Relaxed surfaces of Se3K2Y2 (R-3m)

Miller indices refer to the conventional cell with roughly a = 4.1 Å, c = 45.7 Å. A slab's termination, or an adsorbate's site, needn't be the most stable one. Unless it was free, the lattice is the bulk crystal's, which may come from another functional.

A (0001) slab (2 K, 3 Se and 2 Y atoms), relaxed in r2SCAN+rVV10:
7
Lattice="4.135 0 0 -2.0675 3.581 0 0 0 26.3449" pbc="T T F"
K 0 0 7.793
Se 0 2.387 9.926
Y 2.068 1.194 11.524
Se 0 0 13.172
Y 0 2.387 14.821
Se 2.068 1.194 16.418
K 0 0 18.552
